Relaxed point defects in Al2CO (R-3m)

Each is one defect in a periodic cell, named by the atoms that it adds and removes. Nearby atoms may have rearranged, and its site needn't be the most stable one. Unless it was free, the lattice is the bulk crystal's, which may come from another functional.

Ni in place of one Al atom (Al47C24NiO24, charge +1), relaxed in r2SCAN:
96
Lattice="-9.1875 -5.3044 0 -9.1875 5.3044 0 3.0625 -3.5363 -9.7519" pbc="T T T"
O -9.199 -5.321 -8.83
O -6.127 -5.307 -8.835
O -3.06 -5.29 -8.827
O -10.718 -2.652 -8.838
O -7.659 -2.656 -8.838
O -1.531 -2.658 -8.829
O 1.534 -2.658 -8.839
O -13.773 -2.645 -8.838
O -4.601 -2.649 -8.829
O -9.185 -0.002 -8.84
O -6.114 -0.006 -8.828
O -3.062 -0.002 -8.827
Al -9.183 -5.298 -6.952
Al -6.131 -5.303 -6.955
Al -7.657 -2.658 -6.957
Al 1.533 -2.657 -6.957
Al -13.775 -2.645 -6.957
Al -10.723 -2.646 -6.956
Al -9.181 0.004 -6.956
Al -6.13 0.005 -6.95
Al -3.062 -5.307 -6.949
Al -4.601 -2.654 -6.942
Al -1.522 -2.655 -6.94
Al -3.062 0.008 -6.942
C -7.664 -6.193 -6.175
C -12.249 -3.529 -6.165
C -9.192 -3.536 -6.176
C -6.129 -3.539 -6.165
C -13.781 -0.874 -6.173
C -10.716 -0.873 -6.173
C -7.652 -0.888 -6.178
C -9.18 1.766 -6.162
C -6.118 1.768 -6.181
C -3.061 -3.518 -6.135
C -4.585 -0.888 -6.136
C -1.539 -0.89 -6.138
Al -10.714 -4.417 -4.88
Al -7.654 -4.422 -4.879
Al -4.596 -4.427 -4.879
Al -15.315 -1.771 -4.882
Al -12.249 -1.77 -4.879
Al -9.184 -1.77 -4.878
Al -6.126 -1.771 -4.88
Ni -3.062 -1.77 -4.879
Al 0.004 -1.768 -4.879
Al -10.714 0.877 -4.878
Al -7.655 0.881 -4.878
Al -4.597 0.887 -4.88
C -9.181 -5.304 -3.594
C -6.117 -5.31 -3.582
C -13.783 -2.667 -3.586
C -10.718 -2.666 -3.586
C -7.647 -2.65 -3.583
C -4.585 -2.65 -3.621
C -1.539 -2.651 -3.623
C -12.25 -0.011 -3.594
C -9.194 -0.004 -3.578
C -6.129 -0.003 -3.596
C -3.062 -0.023 -3.624
C -7.659 2.654 -3.581
Al -12.249 -3.538 -2.809
Al -9.179 -3.541 -2.802
Al -6.128 -3.547 -2.806
Al -16.841 -0.881 -2.802
Al -13.775 -0.895 -2.8
Al -10.725 -0.894 -2.802
Al -7.657 -0.882 -2.801
Al -4.6 -0.885 -2.818
Al -1.522 -0.886 -2.819
Al -12.249 1.757 -2.818
Al -9.181 1.76 -2.808
Al -6.13 1.76 -2.803
O -12.25 -3.553 -0.931
O -9.184 -3.536 -0.922
O -6.112 -3.522 -0.929
O -16.84 -0.882 -0.92
O -13.781 -0.889 -0.918
O -10.726 -0.894 -0.92
O -7.657 -0.88 -0.919
O -4.592 -0.882 -0.929
O -1.523 -0.89 -0.931
O -12.248 1.768 -0.933
O -9.197 1.772 -0.93
O -6.127 1.767 -0.919
Al -9.183 -5.305 -0.004
Al -10.717 -2.659 -0.003
Al -4.589 -2.651 -0.004
Al -7.655 -2.648 -0.003
Al -15.31 0.001 -0.001
Al -12.251 -0.002 -0.005
Al -9.192 -0.002 -0.002
Al -6.126 0.002 -0.004
Al -3.06 -0.005 -0.002
Al -10.718 2.649 -0.004
Al -4.597 2.646 -0.002
Al -7.655 2.653 -0.004

Ni in place of one Al atom (Al47C24NiO24, atomic moments summing to 1 μB), relaxed in r2SCAN:
96
Lattice="-9.1875 -5.3044 0 -9.1875 5.3044 0 3.0625 -3.5363 -9.7519" pbc="T T T"
Al -7.655 -6.186 -9.751
Al -10.719 -6.186 -9.749
Al -3.059 -3.539 -9.749
O -3.063 -5.328 -8.851
O -9.194 -5.3 -8.825
O -6.128 -5.306 -8.839
O -13.773 -2.655 -8.841
O -10.717 -2.654 -8.837
O -7.66 -2.651 -8.84
O -1.528 -2.651 -8.837
O 1.533 -2.655 -8.841
O -4.597 -2.648 -8.839
O -9.187 -0.004 -8.84
O -6.118 -0.003 -8.835
O -3.058 -0.001 -8.827
Al -6.126 -5.303 -6.954
Al -3.062 -5.34 -6.972
Al -13.781 -2.659 -6.95
Al -7.653 -2.653 -6.952
Al 1.527 -2.655 -6.953
Al -9.187 0.001 -6.953
Al -6.13 0.007 -6.951
Al -9.186 -5.298 -6.944
Al -10.715 -2.658 -6.947
Al -4.575 -2.654 -6.937
Al -1.547 -2.66 -6.937
Al -3.063 -0.004 -6.931
C -7.661 -6.192 -6.176
C -3.062 -3.587 -6.223
C -12.248 -3.535 -6.162
C -9.185 -3.539 -6.169
C -6.124 -3.536 -6.173
C -13.788 -0.893 -6.175
C -10.713 -0.892 -6.173
C -7.654 -0.886 -6.176
C -4.6 -0.879 -6.159
C -9.187 1.767 -6.169
C -6.126 1.768 -6.176
C -1.532 -0.887 -6.143
Al -10.735 -4.425 -4.854
Al -7.654 -4.42 -4.881
Al -4.573 -4.416 -4.906
Al -15.305 -1.771 -4.879
Al -12.248 -1.769 -4.881
Al -9.191 -1.765 -4.881
Al -6.107 -1.765 -4.884
Ni -3.061 -1.769 -4.881
Al -0.014 -1.772 -4.876
Al -10.732 0.89 -4.899
Al -7.654 0.884 -4.881
Al -4.576 0.877 -4.861
C -9.185 -5.305 -3.589
C -6.125 -5.302 -3.591
C -1.522 -2.658 -3.602
C -13.783 -2.645 -3.588
C -10.709 -2.643 -3.586
C -7.65 -2.65 -3.584
C -4.589 -2.65 -3.617
C -12.249 -0.003 -3.6
C -9.183 0.001 -3.584
C -6.123 0.001 -3.592
C -7.654 2.653 -3.584
C -3.059 0.048 -3.54
Al -12.247 -3.503 -2.789
Al -9.185 -3.539 -2.806
Al -6.123 -3.543 -2.818
Al -16.844 -0.883 -2.807
Al -13.782 -0.879 -2.813
Al -10.716 -0.877 -2.809
Al -7.649 -0.882 -2.807
Al -4.576 -0.877 -2.826
Al -1.545 -0.883 -2.824
Al -12.245 1.77 -2.829
Al -9.179 1.762 -2.808
Al -6.121 1.766 -2.806
O -12.247 -3.515 -0.909
O -9.182 -3.536 -0.922
O -6.114 -3.541 -0.936
O -16.837 -0.885 -0.92
O -13.78 -0.882 -0.925
O -10.724 -0.882 -0.92
O -7.656 -0.882 -0.921
O -4.594 -0.885 -0.926
O -1.523 -0.889 -0.922
O -12.252 1.768 -0.933
O -9.191 1.771 -0.924
O -6.122 1.77 -0.919
Al -7.654 -2.656 -0.011
Al -4.591 -2.653 -0.012
Al -15.307 -0.003 -0.004
Al -12.252 0.002 -0.004
Al -9.186 0.002 -0.001
Al -3.063 -0.001 -0.013
Al 0.002 -0.002 -0.007
Al -10.719 2.653 -0.007
Al -7.652 2.651 -0.002

Fe in place of one Al atom (Al47C24FeO24, charge -1, atomic moments summing to 3.9 μB), loosely relaxed in r2SCAN:
96
Lattice="-9.1875 -5.3044 0 -9.1875 5.3044 0 3.0625 -3.5363 -9.7519" pbc="T T T"
Al -9.189 -3.536 -9.751
Al -0.019 -3.531 -9.75
Al -7.669 -6.17 -9.749
O -9.195 -5.283 -8.824
O -6.127 -5.253 -8.803
O -3.056 -5.285 -8.832
O -10.702 -2.66 -8.828
O -7.67 -2.668 -8.827
O -4.58 -2.663 -8.833
O -1.552 -2.651 -8.828
O -13.623 -2.557 -8.834
O 1.352 -2.545 -8.817
O -6.128 -0.19 -8.833
O -9.233 -0.022 -8.807
O -3.016 -0.026 -8.802
Al -3.066 -5.298 -6.952
Al -13.767 -2.636 -6.978
Al -4.589 -2.647 -6.951
Al 1.51 -2.634 -6.968
Al -6.127 -0.019 -6.979
Al -9.185 -5.297 -6.937
Al -6.129 -5.284 -6.938
Al -10.72 -2.656 -6.945
Al -7.66 -2.651 -6.944
Al -1.528 -2.65 -6.944
Al -9.202 -0.004 -6.944
Al -3.046 -0.003 -6.938
C -12.253 -3.535 -6.164
C -9.189 -3.532 -6.15
C -6.122 -3.518 -6.161
C -3.061 -3.531 -6.168
C -13.786 -0.874 -6.17
C -10.731 -0.886 -6.165
C -7.663 -0.88 -6.168
C -4.588 -0.878 -6.169
C -9.189 1.766 -6.162
C -6.127 1.771 -6.232
C -7.656 -6.176 -6.148
C -1.519 -0.885 -6.147
Al -10.72 -4.418 -4.855
Al -7.655 -4.413 -4.855
Al -4.59 -4.416 -4.878
Al -15.312 -1.762 -4.895
Al -12.253 -1.765 -4.883
Al -9.191 -1.768 -4.87
Al -6.125 -1.764 -4.882
Al -3.06 -1.769 -4.87
Al 0.001 -1.769 -4.859
Al -10.722 0.885 -4.877
Al -7.658 0.882 -4.897
Al -4.594 0.883 -4.897
C -6.122 -5.297 -3.592
C -10.726 -2.656 -3.584
C -7.653 -2.651 -3.584
C -1.526 -2.658 -3.583
C -13.794 -2.649 -3.606
C -4.583 -2.646 -3.589
C -12.251 -0.001 -3.587
C -9.193 -0.013 -3.592
C -6.125 -0.001 -3.602
C -3.061 0 -3.589
C -7.655 2.646 -3.605
C -9.186 -5.303 -3.521
Al -12.268 -3.532 -2.814
Al -9.187 -3.514 -2.773
Al -6.113 -3.527 -2.81
Al -16.822 -0.896 -2.785
Al -13.784 -0.883 -2.81
Al -10.725 -0.887 -2.803
Al -7.655 -0.88 -2.808
Al -4.594 -0.877 -2.807
Al -1.546 -0.896 -2.776
Al -12.247 1.766 -2.803
Al -9.182 1.753 -2.815
Al -6.128 1.764 -2.815
O -12.298 -3.506 -0.951
O -9.185 1.721 -0.95
O -6.08 -3.511 -0.947
O -9.185 -3.342 -0.919
O -16.665 -0.988 -0.936
O -1.69 -0.976 -0.919
O -13.761 -0.88 -0.927
O -10.733 -0.869 -0.921
O -7.643 -0.864 -0.926
O -4.611 -0.873 -0.924
O -12.257 1.752 -0.923
O -6.118 1.751 -0.929
Fe -9.188 -5.303 0
Al -4.594 -2.651 -0.001
Al -13.781 -2.65 -0.001
Al -7.643 -2.628 -0.001
Al -15.294 -0.002 -0.003
Al -9.188 0.002 0
Al -6.124 0.004 -0.002
Al -10.732 2.631 -0.001
Al -7.644 2.638 -0.004

Fe in place of one Al atom (Al47C24FeO24, charge -3, atomic moments summing to 2.5 μB), loosely relaxed in r2SCAN:
96
Lattice="-9.1875 -5.3044 0 -9.1875 5.3044 0 3.0625 -3.5363 -9.7519" pbc="T T T"
Al -7.662 -6.179 -9.751
Al -12.24 -3.533 -9.75
Fe -6.124 1.763 -9.721
O -9.2 -5.269 -8.819
O -3.053 -5.269 -8.827
O -6.127 -5.209 -8.792
O -10.683 -2.661 -8.826
O -7.682 -2.679 -8.822
O -4.57 -2.677 -8.824
O -1.568 -2.658 -8.826
O -13.491 -2.478 -8.81
O 1.243 -2.482 -8.807
O -6.127 -0.34 -8.809
O -9.267 -0.05 -8.787
O -2.978 -0.045 -8.783
Al -3.067 -5.3 -6.955
Al -10.723 -2.658 -6.952
Al -1.524 -2.654 -6.952
Al -13.783 -2.642 -7.008
Al 1.528 -2.644 -7.002
Al -6.123 0.002 -7.009
Al -9.184 -5.301 -6.943
Al -6.128 -5.285 -6.943
Al -7.663 -2.65 -6.948
Al -4.586 -2.645 -6.949
Al -9.2 -0.007 -6.941
Al -3.048 -0.004 -6.938
C -7.652 -6.179 -6.159
C -12.254 -3.536 -6.167
C -9.193 -3.533 -6.157
C -6.125 -3.517 -6.159
C -3.057 -3.531 -6.165
C -13.789 -0.872 -6.166
C -10.732 -0.891 -6.162
C -7.659 -0.881 -6.166
C -4.588 -0.877 -6.163
C -9.185 1.765 -6.164
C -6.127 1.775 -6.171
C -1.518 -0.89 -6.149
Al -4.593 -4.41 -4.879
Al -15.325 -1.762 -4.887
Al -12.268 -1.773 -4.897
Al -9.193 -1.781 -4.86
Al -6.125 -1.752 -4.892
Al -3.045 -1.761 -4.857
Al 0.016 -1.767 -4.865
Al -10.719 0.88 -4.88
Al -7.649 0.889 -4.904
Al -4.598 0.893 -4.904
Al -10.717 -4.426 -4.847
Al -7.664 -4.418 -4.847
C -9.187 -5.302 -3.569
C -6.126 -5.293 -3.589
C -10.729 -2.658 -3.589
C -7.659 -2.652 -3.587
C -1.522 -2.661 -3.589
C -13.795 -2.641 -3.601
C -4.579 -2.642 -3.594
C -12.255 0.001 -3.592
C -9.19 -0.016 -3.597
C -6.123 0 -3.594
C -3.061 -0.001 -3.586
C -7.656 2.652 -3.592
Al -12.269 -3.531 -2.819
Al -6.114 -3.519 -2.817
Al -13.787 -0.877 -2.804
Al -10.727 -0.889 -2.807
Al -7.653 -0.884 -2.806
Al -4.593 -0.878 -2.801
Al -12.244 1.77 -2.801
Al -9.18 1.754 -2.817
Al -6.128 1.768 -2.81
Al -9.192 -3.525 -2.745
Al -16.838 -0.887 -2.748
Al -1.532 -0.894 -2.745
O -12.334 -3.492 -0.973
O -6.043 -3.49 -0.972
O -9.182 1.672 -0.972
O -9.188 -3.21 -0.941
O -16.56 -1.041 -0.942
O -1.816 -1.044 -0.941
O -13.743 -0.873 -0.93
O -10.741 -0.857 -0.933
O -7.636 -0.856 -0.931
O -4.63 -0.872 -0.926
O -12.258 1.734 -0.928
O -6.114 1.735 -0.933
Al -4.595 -2.651 -0.002
Al -13.781 -2.649 -0.002
Al -7.653 -2.642 -0.001
Al -12.247 -0.002 -0.001
Al -9.189 0.005 -0.002
Al -6.129 0.002 -0.001
Al -3.072 0.006 0
Al -10.726 2.647 0.001
Al -7.655 2.647 -0.005

Fe in place of one Al atom (Al47C24FeO24, charge -2, atomic moments summing to 3 μB), relaxed in r2SCAN:
96
Lattice="-9.1875 -5.3044 0 -9.1875 5.3044 0 3.0625 -3.5363 -9.7519" pbc="T T T"
Al -9.189 -3.535 -9.75
Al -7.66 -6.182 -9.749
O -9.198 -5.274 -8.82
O -3.055 -5.276 -8.83
O -6.128 -5.231 -8.788
O -10.69 -2.661 -8.824
O -7.676 -2.674 -8.825
O -4.573 -2.673 -8.83
O -1.561 -2.653 -8.826
O -13.529 -2.506 -8.805
O 1.275 -2.5 -8.801
O -6.124 -0.293 -8.807
O -9.253 -0.033 -8.793
O -2.997 -0.037 -8.789
Al -3.068 -5.3 -6.954
Al -13.763 -2.637 -6.992
Al -4.588 -2.646 -6.953
Al 1.506 -2.633 -6.985
Al -6.125 -0.023 -6.996
Al -9.183 -5.298 -6.938
Al -6.128 -5.285 -6.935
Al -10.722 -2.658 -6.945
Al -1.527 -2.651 -6.947
Al -7.659 -2.65 -6.945
Al -9.201 -0.006 -6.941
Al -3.046 -0.004 -6.935
C -12.252 -3.537 -6.16
C -6.121 -3.516 -6.159
C -3.06 -3.533 -6.168
C -13.785 -0.874 -6.164
C -10.733 -0.888 -6.163
C -7.662 -0.88 -6.164
C -4.588 -0.88 -6.163
C -9.191 1.764 -6.16
C -6.128 1.77 -6.238
C -7.655 -6.176 -6.146
C -9.188 -3.532 -6.149
C -1.516 -0.886 -6.145
Al -4.591 -4.416 -4.878
Al -15.316 -1.764 -4.897
Al -12.256 -1.768 -4.886
Al -9.19 -1.771 -4.866
Al -6.125 -1.761 -4.886
Al -3.057 -1.765 -4.867
Al 0.005 -1.767 -4.857
Al -10.721 0.885 -4.877
Al -7.657 0.885 -4.905
Al -4.595 0.885 -4.904
Al -10.719 -4.419 -4.849
Al -7.657 -4.416 -4.847
C -6.121 -5.295 -3.593
C -10.727 -2.654 -3.589
C -7.653 -2.651 -3.588
C -1.527 -2.658 -3.59
C -13.797 -2.647 -3.608
C -4.581 -2.645 -3.59
C -12.252 0.001 -3.587
C -9.193 -0.015 -3.593
C -6.126 0 -3.603
C -3.063 0.003 -3.593
C -7.656 2.646 -3.607
C -9.186 -5.302 -3.515
Al -12.267 -3.53 -2.818
Al -9.19 -3.509 -2.757
Al -6.113 -3.525 -2.812
Al -16.819 -0.897 -2.768
Al -13.786 -0.88 -2.807
Al -10.726 -0.888 -2.801
Al -7.656 -0.882 -2.806
Al -4.593 -0.875 -2.807
Al -1.55 -0.896 -2.761
Al -12.245 1.768 -2.8
Al -9.183 1.753 -2.819
Al -6.13 1.766 -2.814
O -12.316 -3.495 -0.964
O -6.06 -3.499 -0.961
O -16.587 -1.033 -0.953
O -9.185 1.698 -0.965
O -9.189 -3.239 -0.946
O -1.784 -1.027 -0.949
O -13.752 -0.879 -0.928
O -10.74 -0.859 -0.923
O -7.637 -0.859 -0.927
O -4.623 -0.872 -0.928
O -12.258 1.743 -0.924
O -6.114 1.742 -0.932
Fe -9.188 -5.303 -0.002
Al -13.781 -2.65 0
Al -4.594 -2.651 -0.001
Al -7.655 -2.648 0.001
Al -15.31 0 -0.002
Al -9.188 0.002 0
Al -6.124 0.002 -0.002
Al -3.065 0.003 0
Al -7.654 2.65 -0.004
Al -10.72 2.651 -0.002

Fe in place of one Al atom (Al47C24FeO24, charge +1, atomic moments summing to 3.6 μB), loosely relaxed in r2SCAN:
96
Lattice="-9.1875 -5.3044 0 -9.1875 5.3044 0 3.0625 -3.5363 -9.7519" pbc="T T T"
Al -12.25 -3.535 -9.746
Al -6.126 -3.539 -9.744
Al -3.063 -3.529 -9.734
Al -0.001 -3.538 -9.744
Al -4.586 -0.889 -9.732
Al -1.54 -0.888 -9.731
O -9.186 -5.303 -8.834
O -6.13 -5.307 -8.837
O -3.062 -5.306 -8.835
O -7.661 -2.655 -8.837
O -4.627 -2.673 -8.809
O -1.5 -2.673 -8.808
O 1.533 -2.653 -8.838
O -13.784 -2.646 -8.839
O -10.718 -2.648 -8.836
O -9.186 -0.004 -8.837
O -6.129 0 -8.836
O -3.064 0.039 -8.812
Al -9.192 -5.291 -6.958
Al -6.129 -5.292 -6.962
Al -3.063 -5.29 -6.959
Al -13.784 -2.642 -6.962
Al -10.719 -2.641 -6.958
Al -7.661 -2.649 -6.958
Al 1.527 -2.644 -6.962
Al -9.188 0.01 -6.961
Al -6.128 0.009 -6.961
Al -3.069 0.017 -6.95
Al -4.602 -2.651 -6.947
Al -1.533 -2.646 -6.948
C -7.66 -6.179 -6.175
C -12.254 -3.518 -6.165
C -9.193 -3.526 -6.165
C -6.133 -3.532 -6.162
C -3.064 -3.526 -6.161
C -13.783 -0.873 -6.176
C -10.718 -0.87 -6.175
C -7.659 -0.877 -6.177
C -4.6 -0.876 -6.173
C -1.538 -0.87 -6.174
C -9.186 1.778 -6.163
C -6.128 1.78 -6.171
Al -10.731 -4.409 -4.888
Al -7.66 -4.416 -4.889
Al -4.593 -4.419 -4.89
Al -9.182 -1.759 -4.896
Al -6.132 -1.777 -4.906
Al -3.076 -1.756 -4.894
Al -15.314 -1.737 -4.923
Al -12.23 -1.744 -4.918
Al -0.029 -1.74 -4.919
Al -10.712 0.89 -4.887
Al -7.669 0.88 -4.916
Al -4.592 0.883 -4.912
C -9.181 -5.322 -3.589
C -6.122 -5.312 -3.599
C -13.802 -2.663 -3.602
C -10.74 -2.668 -3.586
C -7.659 -2.652 -3.584
C -1.508 -2.663 -3.587
C -4.591 -2.647 -3.585
C -12.253 -0.014 -3.589
C -9.183 -0.012 -3.599
C -6.127 -0.003 -3.611
C -3.066 -0.01 -3.6
C -7.632 2.639 -3.598
Al -12.258 -3.566 -2.789
Al -9.188 -3.549 -2.801
Al -6.123 -3.543 -2.803
Al -16.827 -0.886 -2.793
Al -13.79 -0.888 -2.794
Al -10.719 -0.896 -2.802
Al -7.661 -0.887 -2.793
Al -4.587 -0.885 -2.792
Al -1.528 -0.894 -2.802
Al -9.177 1.737 -2.79
Al -12.244 1.757 -2.803
Fe -6.125 1.758 -2.803
O -12.258 -3.54 -0.92
O -9.19 -3.538 -0.926
O -6.124 -3.538 -0.925
O -16.841 -0.887 -0.922
O -13.784 -0.887 -0.922
O -10.719 -0.886 -0.924
O -7.655 -0.883 -0.921
O -4.594 -0.881 -0.921
O -1.532 -0.885 -0.924
O -12.248 1.767 -0.927
O -9.18 1.763 -0.921
O -6.125 1.765 -0.777
Al -10.722 -2.653 -0.005
Al -4.594 -2.651 -0.005
Al -7.656 -2.65 -0.005
Al -12.252 -0.002 -0.006
Al 0.001 -0.002 -0.006
Al -10.718 2.649 -0.005

Fe in place of one Al atom (Al47C24FeO24, atomic moments summing to 4.2 μB), loosely relaxed in r2SCAN:
96
Lattice="-9.1875 -5.3044 0 -9.1875 5.3044 0 3.0625 -3.5363 -9.7519" pbc="T T T"
Al -12.25 -3.534 -9.749
Al -6.125 -3.536 -9.748
Al -3.064 -3.528 -9.733
Al -0.003 -3.535 -9.748
Al -4.588 -0.887 -9.733
Al -1.54 -0.886 -9.733
O -9.189 -5.301 -8.835
O -6.129 -5.307 -8.84
O -3.062 -5.307 -8.834
O -7.661 -2.656 -8.837
O -4.63 -2.676 -8.809
O -1.5 -2.673 -8.809
O 1.531 -2.652 -8.841
O -13.782 -2.647 -8.841
O -10.716 -2.648 -8.838
O -9.188 -0.004 -8.841
O -6.128 0 -8.837
O -3.062 0.044 -8.811
Al -6.128 -5.303 -6.955
Al -7.658 -2.654 -6.951
Al 1.528 -2.65 -6.956
Al -13.781 -2.648 -6.956
Al -10.715 -2.649 -6.951
Al -9.188 0.001 -6.955
Al -6.126 0.002 -6.954
Al -9.192 -5.3 -6.949
Al -3.06 -5.301 -6.949
Al -4.601 -2.656 -6.941
Al -1.531 -2.653 -6.94
Al -3.062 0.01 -6.943
C -7.66 -6.184 -6.181
C -12.248 -3.525 -6.172
C -9.188 -3.533 -6.166
C -6.131 -3.54 -6.164
C -3.065 -3.534 -6.163
C -13.782 -0.878 -6.181
C -10.717 -0.88 -6.172
C -7.658 -0.883 -6.181
C -4.594 -0.881 -6.177
C -1.535 -0.88 -6.168
C -9.187 1.768 -6.172
C -6.126 1.773 -6.184
Al -10.723 -4.412 -4.879
Al -7.656 -4.426 -4.881
Al -4.596 -4.43 -4.88
Al -15.314 -1.764 -4.898
Al -12.241 -1.761 -4.896
Al -9.181 -1.765 -4.883
Al -6.129 -1.779 -4.895
Al -3.071 -1.764 -4.881
Al -0.009 -1.759 -4.894
Al -10.714 0.887 -4.879
Al -7.66 0.886 -4.898
Al -4.596 0.888 -4.896
C -9.184 -5.308 -3.585
C -6.126 -5.307 -3.592
C -10.726 -2.658 -3.584
C -1.526 -2.657 -3.585
C -13.774 -2.647 -3.634
C -7.657 -2.649 -3.583
C -4.595 -2.648 -3.584
C -12.255 -0.004 -3.584
C -9.189 -0.002 -3.594
C -6.127 -0.013 -3.637
C -3.065 -0.001 -3.595
C -7.668 2.658 -3.633
Al -12.262 -3.543 -2.808
Al -9.188 -3.537 -2.807
Al -6.125 -3.535 -2.809
Al -16.836 -0.889 -2.806
Al -13.791 -0.89 -2.807
Al -10.722 -0.887 -2.809
Al -7.658 -0.874 -2.808
Al -4.595 -0.873 -2.808
Al -1.531 -0.885 -2.81
Al -12.25 1.767 -2.808
Al -9.179 1.761 -2.807
Fe -6.128 1.769 -2.798
O -12.259 -3.534 -0.923
O -9.189 -3.535 -0.925
O -6.124 -3.534 -0.923
O -16.843 -0.887 -0.922
O -13.783 -0.886 -0.923
O -10.719 -0.884 -0.924
O -7.653 -0.879 -0.924
O -4.598 -0.877 -0.924
O -1.533 -0.882 -0.924
O -12.248 1.769 -0.925
O -9.183 1.767 -0.923
O -6.128 1.77 -0.77
Al -9.187 -5.305 -0.008
Al -10.724 -2.653 -0.007
Al -7.657 -2.649 -0.006
Al -4.594 -2.649 -0.008
Al -12.252 0 -0.008
Al -10.717 2.651 -0.007

Fe in place of one Al atom (Al47C24FeO24, charge +3, atomic moments summing to 3.4 μB), loosely relaxed in r2SCAN:
96
Lattice="-9.1875 -5.3044 0 -9.1875 5.3044 0 3.0625 -3.5363 -9.7519" pbc="T T T"
Al -12.252 -3.53 -9.745
Al -6.129 -3.534 -9.744
Al -3.065 -3.523 -9.738
Al 0.001 -3.535 -9.746
Al -4.588 -0.885 -9.736
Al -1.54 -0.886 -9.734
O -9.186 -5.299 -8.834
O -6.131 -5.308 -8.837
O -3.067 -5.302 -8.836
O -4.623 -2.664 -8.812
O -1.506 -2.667 -8.813
O 1.536 -2.651 -8.836
O -13.786 -2.643 -8.835
O -10.72 -2.645 -8.836
O -7.667 -2.649 -8.837
O -9.185 -0.001 -8.838
O -6.129 0.007 -8.835
O -3.065 0.038 -8.81
Al -9.195 -5.285 -6.977
Al -6.13 -5.294 -6.981
Al -3.067 -5.282 -6.978
Al -13.789 -2.638 -6.976
Al -10.717 -2.639 -6.978
Al -7.667 -2.639 -6.98
Al -4.601 -2.643 -6.97
Al -1.539 -2.643 -6.969
Al 1.527 -2.638 -6.977
Al -9.193 0.015 -6.981
Al -6.13 0.018 -6.978
Al -3.067 0.021 -6.968
C -7.662 -6.182 -6.163
C -12.254 -3.517 -6.163
C -9.188 -3.528 -6.163
C -6.134 -3.539 -6.177
C -3.069 -3.526 -6.16
C -13.78 -0.879 -6.164
C -10.717 -0.872 -6.179
C -7.654 -0.875 -6.17
C -4.604 -0.876 -6.167
C -1.539 -0.874 -6.173
C -9.186 1.779 -6.163
C -6.129 1.778 -6.15
Al -10.72 -4.424 -4.881
Al -7.651 -4.436 -4.884
Al -4.592 -4.439 -4.886
Al -9.174 -1.771 -4.887
Al -6.126 -1.832 -4.934
Al -3.071 -1.772 -4.881
Al -15.312 -1.74 -4.922
Al -12.19 -1.748 -4.926
Al -0.052 -1.744 -4.923
Al -10.711 0.878 -4.884
Al -7.69 0.863 -4.925
Al -4.562 0.862 -4.923
C -9.169 -5.332 -3.591
C -6.121 -5.316 -3.603
C -13.835 -2.704 -3.556
C -10.736 -2.672 -3.591
C -1.511 -2.67 -3.592
C -7.646 -2.63 -3.591
C -4.604 -2.632 -3.593
C -12.264 -0.03 -3.591
C -9.191 -0.009 -3.608
C -3.059 -0.008 -3.609
C -6.123 0.071 -3.557
C -7.603 2.608 -3.556
Al -12.24 -3.575 -2.77
Al -9.179 -3.548 -2.794
Al -6.124 -3.541 -2.793
Al -16.819 -0.879 -2.769
Al -13.801 -0.883 -2.769
Al -10.723 -0.9 -2.791
Al -7.682 -0.874 -2.771
Al -4.565 -0.877 -2.772
Al -1.524 -0.898 -2.792
Al -9.193 1.732 -2.771
Al -12.253 1.757 -2.796
Fe -6.127 1.769 -2.799
O -12.253 -3.539 -0.919
O -9.187 -3.535 -0.931
O -6.126 -3.535 -0.929
O -16.839 -0.883 -0.919
O -13.785 -0.885 -0.919
O -10.718 -0.883 -0.927
O -7.66 -0.876 -0.921
O -4.594 -0.877 -0.922
O -1.533 -0.882 -0.929
O -12.254 1.77 -0.933
O -9.186 1.767 -0.921
O -6.127 1.775 -0.796
Al -9.188 -5.303 -0.008
Al -10.721 -2.652 -0.007
Al -7.657 -2.649 -0.008
Al -4.597 -2.649 -0.008
Al -12.253 0.002 -0.009
Al -10.719 2.654 -0.01
